Relaxed structures from a DFT study of Sb on Si's site at the perfect screw dislocation in Si (Fd-3m)

They can include metastable forms and reference structures, such as a clean host or a free molecule. Learned potentials proposed many of the starting structures, and made any amorphous part.

The defect in the dipole's cell (SbSi575, charge -1), relaxed in r2SCAN:
576
Lattice="20.3435 -18.8596 1.9249 19.8426 18.8596 -1.9245 0 0 15.3992" pbc="T T T"
Si 28.89 9.817 -0.95
Si 13.287 8.966 -0.693
Si 26.656 9.076 -0.73
Si 13.279 6.61 -0.626
Si 15.508 9.77 -0.555
Si 24.415 13.011 -0.574
Si 17.764 5.875 -0.462
Si 24.437 5.927 -0.528
Si 19.982 6.682 -0.45
Si 19.977 9.038 -0.494
Si 22.198 9.844 -0.535
Si 15.512 12.127 -0.524
Si 22.194 12.202 -0.485
Si 17.73 12.931 -0.447
Si 17.79 3.522 -0.32
Si 17.711 15.285 -0.315
Si 19.92 16.104 -0.293
Si 15.732 0.365 -0.028
Si 39.066 0.386 0.01
Si 19.854 18.456 -0.043
Si 13.568 -0.452 0.051
Si 5.596 0.444 0.083
Si 24.644 -3.505 0.394
Si 13.503 -2.811 0.362
Si 28.667 0.648 0.422
Si 5.482 2.788 0.362
Si 34.539 3.491 0.403
Si 26.868 -2.702 0.542
Si 32.315 2.694 0.543
Si 11.318 -3.699 0.647
Si 7.714 3.509 0.611
Si 11.305 -6.018 0.723
Si 7.709 5.883 0.704
Si 29.145 -6.675 0.838
Si 30.012 6.678 0.861
Si 30.02 9.036 0.93
Si 9.053 -6.684 1.047
Si 9.927 9.014 0.969
Si 9.924 6.651 1.051
Si 31.368 -5.923 1.185
Si 27.756 6.028 1.187
Si 12.164 9.754 1.191
Si 25.546 9.853 1.241
Si 31.371 -3.55 1.292
Si 27.738 3.713 1.275
Si 14.41 5.844 1.344
Si 25.547 12.216 1.301
Si 6.765 -2.662 1.378
Si 12.203 2.68 1.352
Si 16.633 6.644 1.438
Si 23.322 6.709 1.407
Si 16.63 9 1.387
Si 23.319 9.065 1.373
Si 18.851 9.804 1.43
Si 14.39 12.906 1.39
Si 4.547 -3.486 1.5
Si 33.6 -2.81 1.525
Si 25.558 2.798 1.538
Si 14.424 3.486 1.494
Si 21.103 5.904 1.482
Si 18.846 12.159 1.471
Si 21.062 12.967 1.462
Si 10.284 -0.547 1.605
Si 18.913 2.736 1.638
Si 21.124 3.548 1.616
Si 21.036 15.321 1.603
Si 33.52 -0.471 1.854
Si 23.318 -0.383 1.924
Si 2.199 0.417 1.908
Si 12.403 0.355 1.885
Si 18.985 0.385 1.904
Si 25.479 0.436 1.858
Si 35.733 0.361 1.921
Si 16.778 -0.431 1.955
Si 6.674 -0.338 2.031
Si 19.154 -16.122 2.188
Si 21.365 -15.305 2.207
Si 21.276 -3.541 2.208
Si 16.831 -2.783 2.186
Si 21.344 -12.95 2.337
Si 19.086 -6.699 2.34
Si 21.304 -5.894 2.349
Si 14.619 -3.588 2.292
Si 23.486 -2.724 2.254
Si 35.657 2.705 2.279
Si 4.356 3.577 2.288
Si 16.884 -12.213 2.381
Si 23.563 -12.147 2.411
Si 16.874 -9.857 2.43
Si 23.563 -9.789 2.441
Si 19.096 -9.054 2.385
Si 14.63 -5.942 2.424
Si 14.661 -13.009 2.478
Si 25.788 -6.629 2.511
Si 10.154 -2.77 2.515
Si 12.412 -9.086 2.63
Si 25.783 -8.985 2.577
Si 12.415 -6.738 2.635
Si 28.039 -3.495 2.58
Si 31.158 3.499 2.585
Si 28.026 -5.864 2.699
Si 8.811 2.868 2.657
Si 31.151 5.861 2.713
Si 8.709 0.563 2.933
Si 28.772 0.586 2.899
Si 28.892 9.834 2.908
Si 7.936 -5.865 3.037
Si 11.059 5.849 3.043
Si 32.519 -6.756 3.108
Si 28.904 2.897 3.113
Si 7.946 -3.497 3.155
Si 30.247 -2.772 3.219
Si 11.059 3.483 3.186
Si 13.285 6.629 3.229
Si 26.652 6.733 3.168
Si 13.284 8.989 3.162
Si 26.659 9.086 3.15
Si 24.435 5.935 3.332
Si 15.51 9.776 3.296
Si 22.195 9.838 3.313
Si 15.509 12.131 3.326
Si 24.412 13 3.265
Si 34.724 -3.599 3.446
Si 17.757 5.868 3.386
Si 19.977 6.676 3.396
Si 19.974 9.032 3.353
Si 22.192 12.195 3.361
Si 17.727 12.935 3.404
Si 36.936 -2.789 3.549
Si 3.4 -2.718 3.481
Si 15.563 2.699 3.475
Si 17.779 3.512 3.526
Si 24.447 3.581 3.46
Si 17.704 15.29 3.537
Si 22.238 2.769 3.564
Si 19.914 16.106 3.561
Si 26.739 -0.341 3.738
Si 3.243 -0.378 3.823
Si 36.894 -0.436 3.794
Si 15.604 0.357 3.831
Si 22.276 0.42 3.835
Si 39.095 0.386 3.84
Si 19.842 18.456 3.833
Si 13.379 -0.458 3.933
Si 20.091 -0.403 3.86
Si 5.407 0.44 3.901
Si 32.502 0.364 3.868
Si 22.491 -16.093 4.105
Si 18.031 -15.343 4.147
Si 17.949 -3.569 4.127
Si 20.16 -2.754 4.104
Si 30.388 -0.555 4.143
Si 24.633 -3.491 4.24
Si 13.49 -2.802 4.211
Si 5.468 2.798 4.213
Si 18.005 -12.987 4.285
Si 24.684 -12.929 4.338
Si 20.225 -12.179 4.272
Si 20.218 -9.822 4.312
Si 15.753 -6.724 4.337
Si 22.435 -6.659 4.299
Si 17.97 -5.923 4.259
Si 34.521 3.492 4.265
Si 13.539 -12.233 4.447
Si 15.755 -9.08 4.371
Si 22.44 -9.018 4.352
Si 24.658 -5.854 4.393
Si 26.852 -2.671 4.36
Si 32.3 2.687 4.414
Si 26.908 -12.15 4.507
Si 13.536 -9.882 4.511
Si 26.91 -9.795 4.518
Si 11.258 -3.523 4.462
Si 7.653 3.685 4.496
Si 11.264 -5.897 4.559
Si 7.668 6.004 4.569
Si 29.151 -6.687 4.687
Si 30.016 6.662 4.704
Si 29.14 -9.046 4.763
Si 9.931 9.023 4.818
Si 30.017 9.023 4.775
Si 9.049 -6.664 4.906
Si 9.921 6.666 4.895
Si 31.403 -6.024 5.012
Si 27.796 5.907 5.044
Si 31.421 -3.702 5.082
Si 27.797 3.539 5.143
Si 12.163 9.766 5.061
Si 25.53 9.878 5.094
Si 6.775 -2.693 5.198
Si 12.213 2.65 5.23
Si 14.41 5.83 5.193
Si 16.631 8.997 5.235
Si 23.313 9.068 5.225
Si 25.532 12.23 5.157
Si 14.391 12.906 5.246
Si 4.554 -3.503 5.338
Si 14.433 3.469 5.349
Si 21.095 5.908 5.333
Si 16.633 6.639 5.289
Si 23.311 6.712 5.26
Si 18.853 9.803 5.278
Si 18.851 12.159 5.318
Si 21.069 12.97 5.31
Si 33.608 -2.817 5.373
Si 25.572 2.791 5.386
Si 21.046 15.326 5.448
Si 8.69 0.533 5.454
Si 18.904 2.737 5.486
Si 21.114 3.554 5.466
Si 33.668 -0.46 5.694
Si 6.571 -0.37 5.735
Si 18.963 0.385 5.734
Si 25.658 0.446 5.671
Si 16.774 -0.433 5.76
Si 23.441 -0.374 5.764
Si 2.203 0.415 5.808
Si 35.833 0.36 5.768
Si 12.3 0.324 5.879
Si 19.164 -16.125 6.034
Si 16.823 -2.784 6.028
Si 21.374 -15.313 6.053
Si 14.613 -3.593 6.138
Si 21.284 -3.531 6.061
Si 23.499 -2.717 6.11
Si 35.674 2.699 6.119
Si 4.354 3.576 6.144
Si 21.35 -12.957 6.186
Si 16.881 -12.21 6.234
Si 19.096 -9.05 6.237
Si 19.09 -6.694 6.194
Si 21.309 -5.887 6.201
Si 14.659 -13.011 6.336
Si 23.569 -12.154 6.26
Si 16.875 -9.853 6.282
Si 23.563 -9.798 6.29
Si 14.629 -5.946 6.265
Si 25.79 -9.018 6.42
Si 12.406 -6.727 6.438
Si 25.784 -6.656 6.354
Si 28.006 -3.508 6.393
Si 8.819 2.756 6.362
Si 31.125 3.487 6.448
Si 12.405 -9.084 6.453
Si 28.009 -5.873 6.538
Si 10.164 -2.88 6.508
Si 31.135 5.855 6.567
Si 30.369 -0.581 6.66
Si 10.265 -0.575 6.784
Si 28.89 9.82 6.752
Si 7.918 -5.859 6.896
Si 30.255 -2.89 6.918
Si 11.042 5.845 6.885
Si 32.515 -6.742 6.99
Si 7.916 -3.495 7.034
Si 11.027 3.478 7.007
Si 26.648 6.734 6.97
Si 13.288 8.961 7.005
Si 26.655 9.081 6.973
Si 28.911 2.773 7.071
Si 13.28 6.607 7.073
Si 15.509 9.768 7.145
Si 24.415 13.012 7.127
Si 17.763 5.876 7.239
Si 24.435 5.93 7.173
Si 19.976 9.038 7.206
Si 22.197 9.845 7.166
Si 15.512 12.124 7.174
Si 22.193 12.203 7.215
Si 34.723 -3.602 7.295
Si 3.42 -2.72 7.323
Si 15.579 2.707 7.335
Si 24.446 3.575 7.304
Si 19.981 6.683 7.251
Si 17.73 12.928 7.251
Si 36.931 -2.79 7.406
Si 22.235 2.768 7.405
Si 17.79 3.523 7.381
Si 17.71 15.282 7.382
Si 19.919 16.103 7.406
Si 32.402 0.323 7.562
Si 22.278 0.416 7.641
Si 3.376 -0.377 7.682
Si 20.074 -0.404 7.688
Si 26.65 -0.378 7.7
Si 36.884 -0.441 7.677
Si 15.732 0.365 7.674
Si 39.069 0.385 7.708
Si 19.856 18.454 7.655
Si 13.568 -0.452 7.752
Si 5.598 0.444 7.783
Si 28.765 0.545 7.937
Si 22.486 -16.091 7.967
Si 18.039 -15.339 7.992
Si 17.941 -3.564 7.974
Si 20.152 -2.754 7.95
Si 18.01 -12.985 8.132
Si 20.228 -12.179 8.118
Si 22.434 -6.665 8.148
Si 17.963 -5.92 8.108
Si 24.638 -3.51 8.09
Si 13.503 -2.81 8.063
Si 5.482 2.788 8.062
Si 34.522 3.471 8.099
Si 24.686 -12.929 8.197
Si 20.219 -9.824 8.159
Si 15.749 -9.08 8.222
Si 22.44 -9.021 8.199
Si 15.744 -6.723 8.188
Si 24.657 -5.868 8.238
Si 26.858 -2.704 8.223
Si 32.304 2.645 8.225
Si 13.524 -12.226 8.298
Si 11.318 -3.698 8.348
Si 7.715 3.509 8.31
Si 26.903 -12.132 8.405
Si 13.521 -9.863 8.357
Si 26.908 -9.782 8.394
Si 11.305 -6.017 8.424
Si 7.709 5.883 8.403
Si 29.147 -6.677 8.529
Si 29.144 -9.04 8.614
Si 30.014 6.673 8.557
Si 30.02 9.032 8.629
Si 9.053 -6.682 8.748
Si 9.924 6.651 8.75
Si 9.926 9.014 8.666
Si 31.371 -5.932 8.867
Si 31.378 -3.566 8.936
Si 27.762 6.007 8.877
Si 12.164 9.751 8.887
Si 25.546 9.854 8.944
Si 27.752 3.688 8.951
Si 14.41 5.845 9.046
Si 25.546 12.217 9.003
Si 6.765 -2.662 9.078
Si 12.202 2.68 9.053
Si 16.632 6.645 9.139
Si 23.322 6.709 9.108
Si 16.629 9 9.087
Si 23.319 9.066 9.074
Si 18.85 9.804 9.13
Si 14.389 12.904 9.088
Si 4.547 -3.486 9.201
Si 33.597 -2.814 9.219
Si 25.566 2.794 9.232
Si 14.424 3.487 9.195
Si 21.103 5.904 9.184
Si 18.844 12.159 9.172
Si 21.061 12.967 9.162
Si 10.283 -0.547 9.306
Si 18.914 2.736 9.34
Si 21.125 3.549 9.318
Si 21.034 15.32 9.303
Si 33.504 -0.468 9.492
Si 25.498 0.433 9.541
Si 23.332 -0.383 9.618
Si 2.201 0.417 9.607
Si 12.403 0.356 9.585
Si 18.984 0.386 9.608
Si 35.721 0.357 9.602
Si 16.778 -0.43 9.657
Si 6.674 -0.337 9.731
Si 19.155 -16.123 9.888
Si 21.365 -15.306 9.907
Si 21.276 -3.541 9.907
Si 16.831 -2.783 9.888
Si 21.344 -12.951 10.037
Si 19.085 -6.701 10.04
Si 21.304 -5.895 10.048
Si 14.619 -3.588 9.993
Si 23.486 -2.725 9.951
Si 35.652 2.699 9.973
Si 4.356 3.577 9.988
Si 16.877 -12.22 10.081
Si 23.562 -12.148 10.11
Si 16.871 -9.862 10.129
Si 23.562 -9.791 10.14
Si 19.093 -9.057 10.084
Si 14.63 -5.943 10.124
Si 14.653 -13.025 10.174
Si 25.785 -6.634 10.207
Si 10.154 -2.77 10.215
Si 12.412 -9.088 10.33
Si 25.782 -8.988 10.275
Si 12.415 -6.74 10.335
Si 28.027 -3.508 10.256
Si 31.159 3.485 10.264
Si 28.023 -5.873 10.391
Si 28.772 0.569 10.434
Si 8.81 2.869 10.357
Si 31.151 5.849 10.407
Si 8.708 0.563 10.634
Si 28.893 9.83 10.606
Si 7.935 -5.865 10.737
Si 11.058 5.85 10.743
Si 32.52 -6.76 10.795
Si 28.915 2.865 10.787
Si 26.663 9.075 10.847
Si 7.946 -3.496 10.856
Si 30.255 -2.836 10.866
Si 11.059 3.484 10.886
Si 13.284 6.633 10.93
Si 26.66 6.718 10.861
Si 13.281 8.994 10.864
Si 24.439 5.932 11.03
Si 15.508 9.777 10.996
Si 22.194 9.838 11.013
Si 15.506 12.133 11.026
Si 24.411 13 10.965
Si 34.722 -3.601 11.139
Si 17.757 5.868 11.087
Si 19.977 6.676 11.097
Si 19.973 9.032 11.054
Si 22.191 12.195 11.062
Si 17.725 12.936 11.104
Si 36.934 -2.792 11.246
Si 3.399 -2.717 11.182
Si 15.563 2.699 11.176
Si 17.779 3.513 11.226
Si 24.454 3.577 11.155
Si 17.702 15.291 11.236
Si 22.244 2.767 11.262
Si 19.912 16.106 11.261
Si 26.774 -0.349 11.41
Si 3.242 -0.378 11.524
Si 36.89 -0.44 11.477
Si 15.603 0.357 11.532
Si 22.29 0.418 11.532
Si 32.543 0.374 11.532
Si 39.092 0.384 11.534
Si 19.835 18.455 11.532
Si 30.434 -0.584 11.56
Si 13.378 -0.459 11.633
Si 20.1 -0.403 11.559
Si 5.406 0.44 11.601
Si 22.491 -16.094 11.805
Si 18.027 -15.346 11.846
Si 17.951 -3.569 11.827
Si 20.162 -2.755 11.804
Si 24.636 -3.494 11.935
Si 13.489 -2.802 11.911
Si 5.468 2.798 11.913
Si 18.002 -12.99 11.984
Si 24.684 -12.93 12.037
Si 20.222 -12.181 11.972
Si 20.217 -9.823 12.011
Si 15.753 -6.726 12.036
Si 22.435 -6.66 11.997
Si 17.971 -5.924 11.959
Si 26.858 -2.679 12.044
Si 34.518 3.488 11.962
Si 13.537 -12.24 12.144
Si 15.754 -9.083 12.07
Si 22.44 -9.019 12.05
Si 24.659 -5.857 12.09
Si 32.293 2.687 12.107
Si 26.908 -12.151 12.207
Si 13.536 -9.887 12.209
Si 26.91 -9.797 12.217
Si 11.258 -3.524 12.162
Si 7.653 3.685 12.196
Si 11.264 -5.899 12.259
Si 7.668 6.005 12.269
Si 29.148 -6.688 12.383
Si 30.019 6.654 12.399
Si 29.14 -9.047 12.462
Si 9.93 9.027 12.519
Si 30.018 9.017 12.473
Si 9.05 -6.667 12.605
Si 9.921 6.668 12.595
Si 31.407 -6.037 12.703
Si 27.802 5.889 12.739
Si 31.434 -3.716 12.756
Si 27.806 3.513 12.831
Si 12.16 9.775 12.764
Si 25.532 9.873 12.79
Si 6.774 -2.693 12.898
Si 12.212 2.65 12.929
Si 14.409 5.832 12.893
Si 16.63 8.998 12.935
Si 23.315 9.066 12.924
Si 25.533 12.227 12.855
Si 14.39 12.908 12.947
Si 4.554 -3.503 13.038
Si 14.432 3.47 13.048
Si 21.097 5.906 13.032
Si 16.632 6.64 12.989
Si 23.314 6.709 12.958
Si 18.852 9.804 12.978
Si 18.849 12.161 13.018
Si 21.069 12.971 13.01
Si 33.613 -2.821 13.073
Si 25.577 2.787 13.082
Si 21.045 15.327 13.148
Si 8.689 0.534 13.155
Si 18.906 2.736 13.184
Si 21.117 3.552 13.163
Si 33.691 -0.46 13.374
Si 6.57 -0.37 13.436
Si 18.967 0.384 13.431
Si 25.689 0.443 13.355
Si 16.777 -0.434 13.458
Si 23.462 -0.375 13.458
Si 2.198 0.415 13.508
Si 35.852 0.364 13.458
Si 12.299 0.324 13.579
Si 19.161 -16.127 13.731
Si 16.824 -2.784 13.727
Si 21.373 -15.315 13.752
Si 14.614 -3.594 13.837
Si 21.29 -3.531 13.761
Si 23.508 -2.717 13.808
Si 35.674 2.702 13.817
Si 4.353 3.575 13.844
Si 21.348 -12.96 13.885
Si 16.88 -12.212 13.933
Si 19.096 -9.05 13.936
Si 19.091 -6.694 13.893
Si 21.311 -5.887 13.9
Si 14.657 -13.014 14.035
Si 23.567 -12.157 13.96
Si 16.874 -9.855 13.982
Si 23.559 -9.803 13.989
Si 14.629 -5.948 13.964
Si 25.786 -9.026 14.12
Si 12.406 -6.73 14.137
Si 25.773 -6.667 14.053
Si 27.971 -3.535 14.092
Si 8.818 2.756 14.062
Si 12.405 -9.087 14.152
Si 27.998 -5.895 14.24
Si 10.163 -2.881 14.207
Si 31.125 3.487 14.151
Sb 30.334 -0.533 14.309
Si 31.133 5.856 14.27
Si 10.265 -0.575 14.483
Si 7.919 -5.861 14.594
Si 30.239 -3.048 14.627
Si 11.042 5.846 14.585
Si 32.511 -6.729 14.696
Si 7.916 -3.496 14.733
Si 11.027 3.479 14.707
Si 26.651 6.727 14.664
Si 28.901 2.807 14.801
Si 34.724 -3.599 14.999
Si 3.419 -2.719 15.023
Si 15.58 2.706 15.033
Si 24.449 3.572 15.001
Si 36.932 -2.787 15.108
Si 22.237 2.766 15.103
Si 22.286 0.414 15.334
Si 32.563 0.397 15.302
Si 3.373 -0.376 15.381
Si 20.079 -0.404 15.384
Si 26.632 -0.377 15.418
Si 36.878 -0.439 15.381
Si 20.154 -2.754 15.649
Si 22.485 -16.091 15.666
Si 18.041 -15.338 15.69
Si 17.942 -3.564 15.673
Si 18.011 -12.984 15.831
Si 20.229 -12.178 15.817
Si 22.435 -6.663 15.848
Si 17.964 -5.92 15.808
Si 24.686 -12.929 15.897
Si 20.22 -9.823 15.859
Si 15.749 -9.08 15.921
Si 22.441 -9.019 15.899
Si 15.744 -6.723 15.887
Si 24.659 -5.865 15.94
Si 13.524 -12.227 15.998
Si 26.902 -12.132 16.106
Si 13.521 -9.863 16.057
Si 26.907 -9.781 16.096
Si 29.144 -9.039 16.317
